Relaxed structures from a DFT study of a Si vacancy near the interface of SiO2 on Si0.75Ge0.25(001) strained to Si

They can include metastable forms and reference structures, such as a clean host or a free molecule. Learned potentials proposed many of the starting structures, and made any amorphous part.

A periodic cell (Ge20H6O69Si112, charge -2), relaxed in r2SCAN:
207
Lattice="10.8886 0 0 0 10.8886 0 0.5327 0.1803 30.2467" pbc="T T T"
O 8.186 2.749 0.119
O 2.794 8.146 0.182
Si 3.877 9.321 0.638
Si 7.199 1.547 0.707
H 1.393 2.604 0.676
Si 4.294 4.071 0.689
Si 1.658 7.038 0.689
Si 7.504 7.431 0.736
Si 9.197 9.168 0.764
Si 9.353 3.57 0.997
Si 0.978 1.272 1.158
Si 8.358 5.541 1.927
Si 5.626 8.275 1.922
Si 2.792 0.041 2.036
Si 8.432 0.102 2.046
Si 5.664 2.747 2.039
Si 2.78 5.368 1.964
Si 0.124 8.217 2.002
Si 10.06 1.826 2.71
Si 1.374 3.898 3.231
Si 4.272 6.787 3.231
Si 4.228 1.402 3.348
Si 7.036 4.168 3.33
Si 6.976 9.643 3.341
Si 9.731 6.798 3.374
Si 1.513 9.525 3.413
Si 8.586 2.804 4.492
Ge 10.966 0.142 4.578
Si 2.883 2.806 4.676
Ge 0.241 5.405 4.71
Ge 5.6 5.458 4.709
Si 2.962 8.166 4.651
Si 8.367 8.239 4.672
Ge 5.612 0.057 4.756
Ge 7.154 1.474 5.992
Ge 1.552 1.377 6.069
Si 4.257 4.083 6.103
Si 9.728 4.087 6.103
Ge 1.611 6.838 6.097
Ge 7.016 6.87 6.091
Si 4.248 9.528 6.102
Si 9.731 9.586 6.059
Si 5.701 2.775 7.421
Si 0.193 8.222 7.433
Si 0.191 2.738 7.48
Si 2.945 5.453 7.502
Si 8.383 5.458 7.459
Si 5.617 8.21 7.488
Si 2.914 10.907 7.465
Si 8.39 10.919 7.456
Si 4.303 1.408 8.764
Si 1.58 4.073 8.833
Si 7.034 4.106 8.837
Si 9.741 6.839 8.795
Si 1.558 9.54 8.828
Si 7.008 9.568 8.819
Si 9.711 1.396 8.857
Si 4.273 6.846 8.867
Si 2.98 2.75 10.187
Si 8.374 2.766 10.24
Ge 0.184 5.428 10.2
Ge 5.646 5.448 10.237
Si 2.916 8.22 10.226
Si 8.379 8.19 10.152
Ge 5.602 10.93 10.201
Ge 11.068 10.882 10.238
Ge 1.62 1.391 11.613
Si 4.287 4.08 11.64
Si 9.73 4.089 11.648
Ge 1.576 6.808 11.624
Ge 7.053 6.854 11.632
Si 9.669 9.494 11.594
Si 4.239 9.591 11.625
Ge 6.96 1.43 11.653
Si 5.623 8.252 12.944
Si 8.293 10.835 12.946
Si 0.228 2.739 12.987
Si 2.977 5.443 13.019
Si 8.401 5.449 13.045
Si 10.998 8.122 12.965
Si 5.596 2.792 13.117
Si 2.926 10.92 13.086
Si 9.682 1.306 14.199
Si 4.33 6.904 14.326
Si 1.481 9.451 14.273
Si 1.621 4.07 14.366
Si 6.939 9.538 14.39
Si 4.241 1.432 14.527
Si 7.038 4.149 14.452
Si 9.703 6.818 14.458
Si 10.949 10.761 15.548
Si 8.432 2.66 15.649
Si 2.857 8.168 15.663
Ge 11.148 5.424 15.77
Ge 5.824 5.746 15.804
Si 8.313 8.217 15.781
Si 3.073 2.982 15.917
Ge 5.635 10.924 15.874
O 1.11 0.879 16.313
Si 10.121 3.638 16.936
Si 4.259 4.614 17.046
Si 7.356 1.177 17.112
Si 1.861 6.583 17.087
Si 4.013 9.61 17.066
Si 9.462 9.761 17.052
Si 0.846 2.025 17.424
O 2.356 2.639 17.423
Ge 6.983 7.176 17.497
O 3.082 5.622 17.624
O 8.427 10.921 17.624
H 3.087 10.533 17.782
O 5.073 4.003 18.325
H 9.679 4.018 18.292
O 6.864 2.032 18.421
O 1.139 7.207 18.415
O 10.041 8.977 18.384
Si 5.375 8.555 18.6
O 0.341 1.257 18.763
Si 6.364 3.418 19.089
Si 10.675 7.69 19.146
O 7.593 4.483 19.182
O 9.624 6.443 19.224
Si 8.042 6.043 19.412
O 5.959 9.858 19.446
O 4.799 7.538 19.773
Si 10.927 1.285 20.344
O 5.861 3.107 20.582
O 11.097 8.181 20.632
O 9.336 1.224 20.71
O 0.665 2.656 20.893
Si 5.641 10.434 20.928
O 4.633 0.806 20.969
O 7.784 6.318 21.016
O 0.704 10.827 20.972
O 3.257 3.013 21.182
Si 4.706 2.362 21.422
Si 4.598 7.688 21.379
O 7.033 10.945 21.547
Si 10.938 9.474 21.589
O 1.591 5.005 21.655
O 3.079 7.273 21.742
Si 8.594 0.28 21.815
Si 1.795 3.384 21.782
O 4.943 9.229 21.77
O 9.346 9.732 21.795
O 5.562 6.719 22.233
Si 7.04 6.107 22.452
Si 2.343 6.102 22.582
O 6.947 4.543 22.883
O 5.166 2.531 22.966
O 0.759 9.204 23.003
O 8.741 0.952 23.268
O 1.567 2.816 23.273
O 3.453 5.24 23.385
O 1.355 6.754 23.672
O 7.741 6.898 23.681
Si 6.156 3.482 23.833
H 1.954 3.237 24.047
Si 0.662 8.118 24.197
O 10.021 7.78 24.503
O 7.163 2.523 24.646
Si 8.048 1.169 24.71
O 5.288 4.312 24.917
Si 3.872 5.086 24.936
Si 8.613 7.22 25.017
O 7.133 10.756 25.076
O 1.356 8.704 25.509
O 2.681 4.201 25.592
O 4.001 6.546 25.587
O 9.247 1.384 25.761
O 8.83 5.873 25.891
O 7.953 8.386 25.932
O 5.423 8.764 25.91
H 2.922 10.61 26.025
Si 6.835 9.546 26.133
O 0.663 2.681 26.3
Si 4.511 7.643 26.67
Si 2.183 9.509 26.653
Si 10.09 2.214 26.863
Si 1.912 3.539 26.868
O 9.275 3.572 27.202
O 3.233 8.424 27.277
Si 8.907 5.144 27.35
O 2.953 2.563 27.61
O 6.819 10.226 27.597
O 5.082 4.147 27.682
O 5.337 6.819 27.791
O 1.182 10.103 27.761
O 1.444 4.709 27.856
O 5.228 1.454 27.989
O 7.453 5.269 28.015
O 10.327 1.208 28.098
Si 4.393 2.801 28.312
O 10.036 5.873 28.262
Si 5.891 5.398 28.362
Si 6.038 0.235 28.709
Si 11.126 10.878 28.834
Si 11.397 5.361 29.016
O 10.089 9.795 29.439
H 7.747 7.357 29.545
O 5.005 10.16 29.489
O 1.36 6.585 29.637
O 7.124 0.925 29.658
O 4.212 3.104 29.886
O 1.118 0.598 30.024
O 5.663 5.309 29.956
O 10.999 4.231 30.095

A periodic cell (Ge20H6O69Si112, charge -1, net moment 1 μB), relaxed in r2SCAN:
207
Lattice="10.8886 0 0 0 10.8886 0 0.5327 0.1803 30.2467" pbc="T T T"
H 1.71 2.467 0.044
O 2.78 8.227 0.191
O 8.265 2.743 0.266
Si 1.621 7.131 0.633
Si 4.369 4.117 0.686
Si 3.879 9.374 0.677
Si 7.198 1.601 0.82
Si 1.188 1.358 0.862
Si 9.366 3.813 0.886
Si 7.39 7.483 0.855
Si 9.109 9.184 0.854
Si 2.765 5.429 1.864
Si 2.783 0.091 2.034
Si 8.262 5.577 1.996
Si 0.068 8.238 2.014
Si 5.638 2.791 2.119
Si 5.528 8.333 2.056
Si 8.222 0.026 2.208
Si 10.742 2.616 2.334
Si 1.433 4.079 3.322
Si 4.143 6.831 3.263
Si 4.219 1.388 3.409
Si 6.968 4.186 3.445
Si 9.656 6.842 3.404
Si 1.424 9.596 3.386
Si 6.769 9.706 3.591
Si 9.4 1.336 3.751
Si 2.838 2.776 4.688
Ge 5.485 5.507 4.715
Si 2.838 8.203 4.677
Si 8.256 8.232 4.739
Ge 0.11 5.432 4.769
Ge 10.956 10.861 4.877
Ge 5.566 0.29 5.128
Ge 7.977 2.77 5.16
Si 4.28 3.994 6.083
Ge 1.575 6.789 6.127
Si 4.165 9.512 6.118
Ge 1.529 1.394 6.16
Si 9.669 4.087 6.204
Ge 6.941 6.831 6.152
Si 9.616 9.461 6.215
Si 5.904 2.464 6.997
Si 2.95 5.365 7.513
Si 8.333 5.444 7.537
Si 0.156 8.122 7.537
Si 5.539 8.189 7.514
Si 2.868 10.854 7.524
Si 0.14 2.728 7.553
Si 8.305 10.855 7.577
Si 4.376 1.375 8.653
Si 6.974 3.926 8.706
Si 9.665 1.343 8.898
Si 1.57 4.03 8.872
Si 4.241 6.782 8.882
Si 9.688 6.782 8.89
Si 1.512 9.492 8.879
Si 6.939 9.496 8.888
Si 3.018 2.685 10.144
Si 8.321 2.726 10.239
Ge 5.628 5.32 10.171
Ge 11.054 5.37 10.249
Si 8.328 8.137 10.217
Ge 5.545 10.899 10.213
Si 2.886 8.159 10.253
Ge 11.029 10.831 10.279
Ge 1.629 1.344 11.597
Si 4.266 4.023 11.634
Ge 7.008 6.743 11.627
Si 4.208 9.539 11.64
Si 9.623 9.455 11.632
Ge 6.922 1.388 11.66
Si 9.693 4.025 11.661
Ge 1.544 6.766 11.657
Si 5.598 8.18 12.934
Si 11.107 2.682 12.979
Si 2.956 5.391 13.021
Si 10.965 8.082 12.99
Si 8.253 10.805 12.964
Si 5.57 2.751 13.127
Si 8.375 5.389 13.062
Si 2.902 10.872 13.097
Si 9.663 1.264 14.206
Si 4.303 6.854 14.331
Si 1.454 9.412 14.289
Si 1.596 4.021 14.367
Si 6.909 9.482 14.386
Si 4.218 1.388 14.531
Si 7.011 4.101 14.471
Si 9.671 6.769 14.47
Si 10.925 10.723 15.563
Si 8.418 2.619 15.66
Si 2.837 8.126 15.668
Ge 11.128 5.38 15.773
Ge 5.798 5.708 15.814
Si 8.287 8.179 15.784
Si 3.052 2.94 15.921
Ge 5.614 10.88 15.869
O 1.081 0.843 16.327
Si 10.101 3.601 16.947
Si 7.335 1.136 17.116
Si 4.234 4.573 17.054
Si 1.84 6.545 17.093
Si 3.985 9.584 17.062
Si 9.436 9.722 17.06
Si 0.826 1.992 17.438
O 2.338 2.601 17.425
Ge 6.946 7.155 17.494
O 3.055 5.578 17.627
O 8.399 10.877 17.631
H 3.051 10.512 17.759
O 5.045 3.962 18.333
H 9.66 3.987 18.3
O 6.84 1.999 18.417
O 1.121 7.176 18.417
O 10.022 8.943 18.388
Si 5.345 8.548 18.604
O 11.216 1.242 18.786
Si 6.347 3.387 19.088
Si 10.654 7.654 19.148
O 7.571 4.459 19.161
O 9.604 6.406 19.199
Si 8.021 6.018 19.382
O 5.933 9.846 19.454
O 4.747 7.532 19.763
Si 10.923 1.252 20.368
O 5.865 3.085 20.589
O 11.065 8.137 20.639
O 9.332 1.196 20.737
O 0.672 2.61 20.938
Si 5.63 10.414 20.945
O 4.633 0.793 21.008
O 7.752 6.327 20.974
O 0.695 10.781 20.973
O 3.266 3.001 21.214
Si 4.716 2.353 21.447
Si 4.558 7.675 21.37
Si 10.924 9.435 21.594
O 7.027 10.911 21.566
O 1.585 4.976 21.673
O 3.036 7.273 21.743
Si 8.586 0.25 21.838
Si 1.8 3.357 21.811
O 4.926 9.206 21.778
O 9.336 9.702 21.819
O 5.522 6.684 22.198
Si 7.018 6.123 22.412
Si 2.323 6.09 22.587
O 6.977 4.564 22.873
O 5.195 2.546 22.985
O 0.749 9.168 23.009
O 8.734 0.921 23.293
O 1.585 2.812 23.314
O 3.463 5.267 23.389
O 7.704 6.975 23.61
O 1.327 6.718 23.687
Si 6.19 3.51 23.831
H 2.013 3.238 24.064
Si 0.641 8.088 24.203
O 9.998 7.767 24.524
Si 8.079 1.205 24.737
O 7.2 2.562 24.656
O 5.33 4.36 24.91
Si 3.914 5.13 24.926
Si 8.557 7.238 24.964
O 7.161 10.817 25.179
O 1.343 8.67 25.516
O 2.741 4.225 25.595
O 4.047 6.588 25.593
O 9.309 1.46 25.751
O 8.697 5.839 25.781
O 7.915 8.385 25.921
O 5.4 8.858 26.002
Si 6.849 9.581 26.195
H 2.788 10.636 26.173
O 0.725 2.731 26.407
Si 4.507 7.683 26.7
Si 2.095 9.461 26.712
Si 10.123 2.264 26.888
Si 2.003 3.594 26.893
O 9.306 3.629 27.227
Si 8.928 5.21 27.261
O 3.194 8.407 27.315
O 3.071 2.633 27.629
O 5.234 4.184 27.685
O 6.899 10.215 27.689
O 5.359 6.862 27.813
O 1.014 9.954 27.814
O 1.587 4.809 27.86
O 5.349 1.478 27.997
O 10.141 6.037 27.973
O 10.312 1.221 28.112
O 7.557 5.39 28.086
Si 4.531 2.841 28.295
Si 5.976 5.468 28.378
Si 6.12 0.263 28.767
Si 0.539 5.55 28.847
Si 11.01 10.833 28.848
O 1.333 6.771 29.544
O 9.9 9.867 29.53
O 5.051 10.228 29.56
H 7.6 7.463 29.664
O 7.182 0.954 29.758
O 4.39 3.125 29.878
O 10.885 4.471 29.912
O 5.731 5.373 29.978
O 1.044 0.476 30.051

A periodic cell (Ge20H6O69Si112, charge -1, net moment 1 μB), relaxed in r2SCAN:
207
Lattice="10.8886 0 0 0 10.8886 0 0.5327 0.1803 30.2467" pbc="T T T"
O 2.848 8.256 0.169
O 8.352 2.762 0.255
Si 1.706 7.144 0.616
Si 4.564 4.168 0.743
Si 3.961 9.383 0.656
Si 1.348 1.381 0.775
Si 7.511 7.511 0.807
Si 7.312 1.622 0.86
Si 9.453 3.844 0.861
Si 9.219 9.245 0.885
Si 2.87 5.44 1.847
Si 2.885 0.113 2.019
Si 8.343 5.61 1.981
Si 0.159 8.241 2.01
Si 5.612 8.292 1.979
Si 10.921 2.648 2.222
Si 5.857 2.862 2.241
Si 8.374 0.117 2.284
Si 1.51 4.126 3.304
Si 4.231 6.817 3.251
Si 4.292 1.467 3.377
Si 9.757 6.833 3.391
Si 1.518 9.599 3.355
Si 6.878 9.632 3.459
Si 7.25 4.244 3.612
Si 9.637 1.529 3.77
Si 2.867 2.79 4.699
Ge 5.543 5.469 4.745
Si 2.857 8.16 4.675
Si 8.307 8.199 4.705
Ge 10.836 5.224 4.781
Ge 0.131 10.839 4.848
Ge 5.598 0.131 4.872
Si 8.981 3.463 5.496
Ge 1.512 1.408 6.143
Ge 7.129 1.613 6.143
Si 4.19 4.077 6.149
Ge 1.438 6.739 6.056
Ge 6.928 6.857 6.139
Si 4.164 9.528 6.117
Si 9.595 9.49 6.188
Si 10.759 2.689 7.323
Si 8.236 5.218 7.302
Si 5.522 2.707 7.528
Si 2.797 5.409 7.495
Si 10.958 8.091 7.48
Si 5.494 8.182 7.524
Si 2.81 10.847 7.522
Si 8.232 10.877 7.531
Si 1.345 4.001 8.726
Si 9.573 6.647 8.72
Si 4.142 1.351 8.843
Si 1.427 9.464 8.841
Si 9.598 1.333 8.874
Si 6.895 4.056 8.855
Si 4.139 6.793 8.867
Si 6.876 9.505 8.869
Si 8.248 8.06 10.117
Si 2.761 2.704 10.162
Si 8.252 2.713 10.245
Ge 5.518 5.409 10.249
Ge 10.939 5.354 10.188
Si 2.801 8.168 10.24
Ge 5.482 10.881 10.246
Ge 10.952 10.819 10.252
Ge 1.484 1.333 11.632
Si 4.128 4.023 11.605
Ge 1.449 6.745 11.608
Si 9.542 9.397 11.56
Si 4.119 9.533 11.647
Ge 6.852 1.385 11.668
Si 9.608 4.029 11.654
Ge 6.93 6.794 11.65
Si 8.184 10.764 12.925
Si 10.991 2.682 13.001
Si 2.857 5.394 13.008
Si 10.885 8.064 12.957
Si 5.516 8.202 12.958
Si 5.462 2.749 13.097
Si 8.288 5.395 13.052
Si 2.812 10.874 13.096
Si 9.568 1.236 14.196
Si 4.223 6.844 14.322
Si 1.371 9.396 14.272
Si 1.508 4.024 14.36
Si 6.915 4.099 14.444
Si 6.835 9.496 14.392
Si 4.135 1.386 14.524
Si 9.596 6.767 14.458
Si 8.317 2.604 15.631
Si 10.852 10.714 15.555
Si 2.767 8.123 15.655
Ge 11.046 5.38 15.773
Ge 5.726 5.707 15.807
Si 8.221 8.186 15.772
Si 2.981 2.95 15.901
Ge 5.535 10.888 15.876
O 1.016 0.832 16.313
Si 10.014 3.582 16.915
Si 7.258 1.139 17.116
Si 4.17 4.571 17.052
Si 1.776 6.541 17.077
Si 3.915 9.574 17.067
Si 9.367 9.725 17.057
Si 0.758 1.992 17.414
O 2.264 2.612 17.401
Ge 6.888 7.161 17.478
O 2.988 5.575 17.62
O 8.329 10.883 17.623
H 2.977 10.498 17.764
H 9.562 3.946 18.27
O 4.977 3.956 18.333
O 6.782 2.005 18.422
O 1.073 7.198 18.394
O 9.955 8.95 18.387
Si 5.299 8.551 18.607
O 11.182 1.264 18.783
Si 6.29 3.397 19.085
O 7.509 4.475 19.141
Si 10.605 7.658 19.129
O 9.566 6.4 19.156
Si 7.981 6.028 19.357
O 5.892 9.85 19.453
O 4.733 7.524 19.774
Si 10.921 1.243 20.369
O 5.836 3.106 20.595
O 11.028 8.123 20.622
O 9.332 1.179 20.741
O 0.7 10.761 20.938
O 0.68 2.584 20.971
O 7.747 6.348 20.951
Si 5.635 10.4 20.961
O 4.657 0.791 21.058
O 3.269 2.969 21.292
Si 4.562 7.66 21.384
Si 4.734 2.35 21.492
Si 10.939 9.42 21.581
O 7.047 10.868 21.568
O 1.6 4.95 21.712
O 3.045 7.249 21.763
O 4.93 9.191 21.792
Si 8.6 0.236 21.851
Si 1.796 3.331 21.86
O 9.363 9.697 21.859
O 5.536 6.673 22.207
Si 7.045 6.135 22.403
Si 2.344 6.067 22.617
O 7.039 4.574 22.86
O 5.26 2.556 23.013
O 0.816 9.146 22.967
O 8.75 0.935 23.291
O 1.56 2.804 23.367
O 3.493 5.262 23.422
O 7.738 7 23.59
O 1.343 6.698 23.71
Si 6.263 3.53 23.839
H 2.024 3.212 24.106
Si 0.686 8.096 24.186
O 10.032 7.824 24.499
O 7.274 2.594 24.677
Si 8.15 1.235 24.753
O 5.42 4.401 24.912
Si 3.991 5.143 24.948
Si 8.602 7.265 24.939
O 7.238 10.852 25.222
O 1.408 8.683 25.485
O 2.861 4.204 25.638
O 4.127 6.606 25.609
O 9.414 1.501 25.727
O 8.768 5.859 25.738
O 7.96 8.394 25.918
O 5.46 8.901 26.045
Si 6.922 9.605 26.224
H 2.853 10.642 26.162
O 0.849 2.728 26.46
Si 4.572 7.707 26.72
Si 2.148 9.469 26.691
Si 10.219 2.293 26.883
Si 2.122 3.602 26.947
O 9.408 3.668 27.197
Si 9.023 5.248 27.221
O 3.239 8.415 27.311
O 3.19 2.679 27.734
O 5.337 4.225 27.725
O 7.006 10.232 27.723
O 5.43 6.896 27.84
O 1.042 9.961 27.766
O 1.688 4.847 27.865
O 10.244 6.087 27.905
O 5.484 1.515 28.014
O 10.362 1.245 28.11
O 7.659 5.44 28.059
Si 4.674 2.874 28.356
Si 6.087 5.515 28.395
Si 6.22 0.283 28.794
Si 0.616 5.596 28.814
Si 11.091 10.862 28.825
O 1.403 6.811 29.527
O 5.117 10.251 29.542
H 7.785 7.504 29.601
O 9.994 9.928 29.56
O 7.25 0.948 29.836
O 10.924 4.522 29.858
O 1.2 0.504 29.965
O 4.641 3.129 29.956
O 5.892 5.423 30.004
H 2.455 2.644 30.209

A periodic cell (Ge20H6O69Si112, charge -1, net moment 1 μB), relaxed in r2SCAN:
207
Lattice="10.8886 0 0 0 10.8886 0 0.5327 0.1803 30.2467" pbc="T T T"
O 2.756 8.211 0.164
H 1.656 2.588 0.291
O 8.281 2.708 0.259
Si 1.616 7.105 0.637
Si 3.857 9.356 0.639
Si 4.368 4.097 0.694
Si 7.444 7.477 0.73
Si 7.211 1.57 0.818
Si 9.145 9.203 0.843
Si 9.367 3.786 0.895
Si 1.133 1.384 0.972
Si 2.753 5.39 1.878
Si 8.27 5.594 1.928
Si 5.529 8.214 1.905
Si 2.772 0.078 2.03
Si 0.078 8.224 2.016
Si 5.69 2.799 2.125
Si 8.251 0.029 2.234
Si 10.631 2.6 2.466
Si 4.171 6.781 3.237
Si 4.223 1.399 3.361
Si 1.423 4.046 3.351
Si 7.069 4.202 3.402
Si 9.685 6.796 3.383
Si 6.791 9.514 3.401
Si 1.416 9.597 3.388
Si 9.203 1.408 3.958
Si 2.859 2.751 4.709
Ge 5.554 5.466 4.718
Si 2.852 8.187 4.668
Si 8.284 8.179 4.703
Ge 0.089 5.386 4.804
Ge 5.528 10.898 4.812
Ge 10.913 10.883 4.876
Ge 7.281 1.379 5.83
Si 9.518 3.909 5.97
Si 4.253 4.046 6.104
Ge 1.571 6.783 6.111
Si 4.166 9.486 6.137
Ge 1.511 1.395 6.162
Ge 6.966 6.82 6.151
Si 9.649 9.407 6.207
Si 5.777 2.719 7.324
Si 8.382 5.373 7.438
Si 10.976 2.777 7.475
Si 2.926 5.401 7.513
Si 0.184 8.107 7.524
Si 5.567 8.182 7.514
Si 2.877 10.875 7.51
Si 8.341 10.861 7.496
Si 4.331 1.385 8.729
Si 1.538 4.037 8.839
Si 7.017 4.061 8.821
Si 9.69 6.751 8.835
Si 9.682 1.363 8.86
Si 4.236 6.806 8.883
Si 1.52 9.505 8.867
Si 6.953 9.529 8.855
Si 2.978 2.722 10.161
Si 8.342 2.726 10.244
Ge 5.622 5.402 10.23
Ge 11.051 5.381 10.234
Si 8.343 8.148 10.165
Ge 5.567 10.907 10.222
Si 2.886 8.183 10.251
Ge 11.031 10.858 10.256
Ge 1.614 1.361 11.602
Si 4.262 4.047 11.641
Ge 1.544 6.778 11.646
Ge 7.023 6.81 11.639
Si 9.633 9.462 11.603
Si 4.21 9.559 11.641
Ge 6.933 1.405 11.667
Si 9.7 4.042 11.662
Si 5.602 8.218 12.95
Si 11.105 2.7 12.988
Si 2.954 5.413 13.025
Si 10.968 8.098 12.977
Si 8.265 10.809 12.953
Si 5.572 2.769 13.125
Si 8.378 5.416 13.054
Si 2.902 10.894 13.094
Si 9.664 1.275 14.203
Si 4.307 6.874 14.331
Si 1.455 9.428 14.281
Si 1.597 4.042 14.371
Si 6.916 9.511 14.395
Si 4.219 1.409 14.531
Si 7.015 4.124 14.464
Si 9.676 6.79 14.467
Si 10.929 10.739 15.561
Si 8.418 2.636 15.652
Si 2.837 8.145 15.662
Ge 11.128 5.4 15.775
Ge 5.803 5.727 15.812
Si 8.292 8.199 15.786
Si 3.056 2.96 15.921
Ge 5.616 10.904 15.874
O 1.087 0.861 16.32
Si 10.102 3.615 16.943
Si 7.338 1.158 17.115
Si 4.239 4.594 17.054
Si 1.842 6.565 17.091
Si 3.986 9.6 17.059
Si 9.441 9.741 17.062
Si 0.83 2.008 17.435
O 2.341 2.619 17.424
Ge 6.952 7.173 17.495
O 3.059 5.6 17.625
O 8.403 10.9 17.628
H 3.053 10.526 17.761
O 5.05 3.983 18.333
H 9.654 3.997 18.296
O 6.846 2.021 18.417
O 1.126 7.198 18.414
O 10.024 8.964 18.392
Si 5.344 8.56 18.601
O 0.335 1.252 18.782
Si 6.35 3.407 19.089
Si 10.66 7.674 19.148
O 7.574 4.479 19.165
O 9.611 6.425 19.2
Si 8.027 6.038 19.386
O 5.925 9.863 19.447
O 4.751 7.544 19.763
Si 10.929 1.267 20.364
O 5.867 3.1 20.588
O 11.077 8.155 20.639
O 9.337 1.209 20.729
O 0.676 2.629 20.931
Si 5.629 10.428 20.94
O 4.633 0.808 21.01
O 7.762 6.344 20.979
O 0.702 10.8 20.975
O 3.269 3.021 21.213
Si 4.717 2.368 21.446
Si 4.564 7.686 21.371
O 7.031 10.922 21.549
Si 10.932 9.451 21.595
O 1.584 4.991 21.687
O 3.045 7.28 21.748
Si 8.59 0.261 21.826
Si 1.801 3.371 21.811
O 4.93 9.219 21.776
O 9.343 9.715 21.813
O 5.53 6.696 22.199
Si 7.026 6.134 22.415
Si 2.332 6.102 22.599
O 6.984 4.573 22.87
O 5.195 2.562 22.984
O 0.756 9.185 23.011
O 8.729 0.931 23.281
O 1.586 2.812 23.309
O 3.467 5.27 23.397
O 7.709 6.979 23.619
O 1.349 6.742 23.704
Si 6.196 3.52 23.829
H 2.021 3.227 24.062
Si 0.649 8.109 24.209
O 10.006 7.775 24.516
Si 8.073 1.206 24.726
O 7.201 2.566 24.652
O 5.344 4.372 24.912
Si 3.92 5.126 24.934
Si 8.569 7.248 24.968
O 7.153 10.818 25.164
O 1.33 8.702 25.53
O 2.758 4.202 25.598
O 4.038 6.582 25.605
O 9.306 1.449 25.739
O 8.717 5.857 25.795
O 7.929 8.398 25.922
O 5.409 8.845 25.991
H 2.828 10.643 26.136
Si 6.85 9.583 26.185
O 0.722 2.726 26.375
Si 4.509 7.683 26.701
Si 2.119 9.492 26.705
Si 10.122 2.265 26.865
Si 1.994 3.582 26.887
O 9.302 3.625 27.204
Si 8.915 5.2 27.267
O 3.203 8.423 27.308
O 3.036 2.618 27.655
O 5.176 4.187 27.69
O 6.89 10.221 27.678
O 1.559 4.804 27.836
O 5.351 6.863 27.824
O 1.077 10.02 27.825
O 5.344 1.486 27.991
O 10.107 6.006 28.034
O 10.31 1.238 28.098
O 7.523 5.351 28.06
Si 4.503 2.832 28.306
Si 5.95 5.456 28.376
Si 6.106 0.263 28.757
Si 11.052 10.889 28.849
Si 0.528 5.508 28.867
H 7.746 7.431 29.526
O 9.967 9.902 29.534
O 5.018 10.23 29.528
O 1.322 6.731 29.561
O 7.168 0.93 29.763
O 4.382 3.098 29.894
O 10.924 4.4 29.929
O 1.069 0.593 30.035
O 5.721 5.355 29.978
